Relaxed point defects in La4N39Ti26 (C2/m)

Each is one defect in a periodic cell, named by the atoms that it adds and removes. Nearby atoms may have rearranged, and its site needn't be the most stable one. Unless it was free, the lattice is the bulk crystal's, which may come from another functional.

One interstitial H atom (HLa8N78Ti52), relaxed in r2SCAN with the lattice free:
139
Lattice="-5.1838 -0.0001 -8.4029 -5.2141 0 8.4048 -2.5994 19.5149 0.0005" pbc="T T T"
N -6.026 1.551 -6.485
N -6.03 4.47 -6.482
N -6.095 7.51 -6.475
N -6.029 10.546 -6.477
N -6.027 13.465 -6.478
N -8.626 17.966 -6.485
Ti -4.313 4.511 -5.551
Ti -6.913 15.006 -5.55
Ti -4.287 1.476 -5.507
Ti -6.937 3.002 -5.549
Ti -6.913 5.989 -5.531
Ti -6.914 9.019 -5.533
Ti -6.934 12.011 -5.535
Ti -6.886 18.041 -5.507
N -5.192 0.001 -4.204
N -7.777 1.515 -4.21
N -5.187 3.02 -4.204
N -7.784 4.518 -4.207
N -5.187 6.015 -4.207
N -7.786 7.513 -4.206
N -5.186 9.009 -4.206
N -7.785 10.508 -4.206
N -5.184 12.003 -4.207
N -7.786 13.502 -4.207
N -5.186 14.999 -4.211
N -7.787 16.497 -4.204
N -5.178 17.993 -4.217
Ti -6.039 1.543 -2.967
Ti -8.639 17.974 -2.967
Ti -8.635 2.999 -2.889
Ti -3.426 3.015 -2.889
Ti -6.056 4.527 -2.872
Ti -8.657 5.99 -2.883
Ti -3.453 5.995 -2.888
Ti -6.034 7.511 -2.88
Ti -8.654 9.016 -2.882
Ti -3.453 9.021 -2.881
Ti -6.054 10.498 -2.88
Ti -8.634 12.005 -2.88
Ti -3.436 12.013 -2.88
Ti -6.053 13.523 -2.887
Ti -8.655 14.989 -2.871
Ti -6.025 16.502 -2.889
Ti -3.467 0.001 -2.767
N -6.92 0.001 -1.952
N -1.726 0.001 -2.024
N -4.347 1.557 -1.946
N -6.866 3.006 -1.947
N -1.678 3.012 -1.946
N -9.535 4.464 -1.936
N -4.334 4.477 -1.94
N -6.941 6.05 -1.935
N -9.472 7.508 -1.937
N -4.274 7.511 -1.939
N -6.94 8.97 -1.936
N -9.539 10.546 -1.936
N -4.34 10.546 -1.936
N -6.874 12.006 -1.939
N -9.54 13.467 -1.935
N -4.341 13.465 -1.938
N -6.934 15.04 -1.94
N -9.465 16.51 -1.946
N -4.277 16.505 -1.946
N -6.947 17.959 -1.945
H -6.983 0.001 -0.934
La -10.399 2.918 -0.008
La -5.161 2.966 -0.011
La -7.793 7.501 -0.004
La -2.591 7.499 -0.006
La -10.393 12.015 -0.003
La -5.19 12.018 -0.005
La -7.761 16.55 -0.011
La -2.6 16.599 -0.01
N -6.042 1.549 1.907
N -8.709 3.014 1.926
N -3.505 3.017 1.926
N -6.042 4.475 1.92
N -8.642 6.052 1.926
N -3.442 6.053 1.925
N -6.111 7.51 1.928
N -8.644 8.97 1.927
N -3.444 8.971 1.925
N -6.043 10.546 1.926
N -8.71 12.007 1.928
N -3.51 12.008 1.928
N -6.042 13.464 1.925
N -8.642 15.042 1.921
N -3.445 15.047 1.921
N -11.309 16.503 1.926
N -6.105 16.5 1.926
N -8.642 17.968 1.908
N -8.663 0.001 1.989
N -3.467 0.001 1.99
Ti -6.922 0.001 2.742
Ti -1.727 0.001 2.746
Ti -4.305 1.477 2.893
Ti -6.945 3.002 2.858
Ti -4.334 4.509 2.867
Ti -6.927 5.991 2.872
Ti -9.548 7.506 2.87
Ti -4.347 7.504 2.867
Ti -6.929 9.018 2.872
Ti -9.528 10.499 2.872
Ti -4.331 10.497 2.87
Ti -6.946 12.012 2.868
Ti -9.527 13.526 2.872
Ti -4.329 13.527 2.872
Ti -6.933 15.007 2.868
Ti -9.544 16.515 2.858
Ti -4.353 16.514 2.854
Ti -6.905 18.04 2.893
N -5.187 0.001 4.192
N -7.793 1.523 4.188
N -5.197 3.034 4.19
N -7.801 4.517 4.194
N -5.199 6.017 4.197
N -7.798 7.513 4.197
N -5.2 9.012 4.196
N -7.8 10.505 4.197
N -5.201 12.004 4.197
N -7.799 13.5 4.198
N -5.199 14.999 4.196
N -7.797 16.483 4.191
N -5.193 18.002 4.194
Ti -6.113 1.481 5.467
Ti -6.062 4.51 5.529
Ti -6.052 7.505 5.524
Ti -6.069 10.498 5.522
Ti -6.072 13.526 5.52
Ti -8.661 15.007 5.53
Ti -6.05 16.517 5.514
Ti -8.712 18.036 5.468
Ti -3.543 0.001 5.597
N -4.356 1.533 6.454
N -6.955 6.052 6.466
N -6.955 8.972 6.468
N -6.888 12.009 6.466
N -6.95 15.053 6.467
N -6.955 17.984 6.454
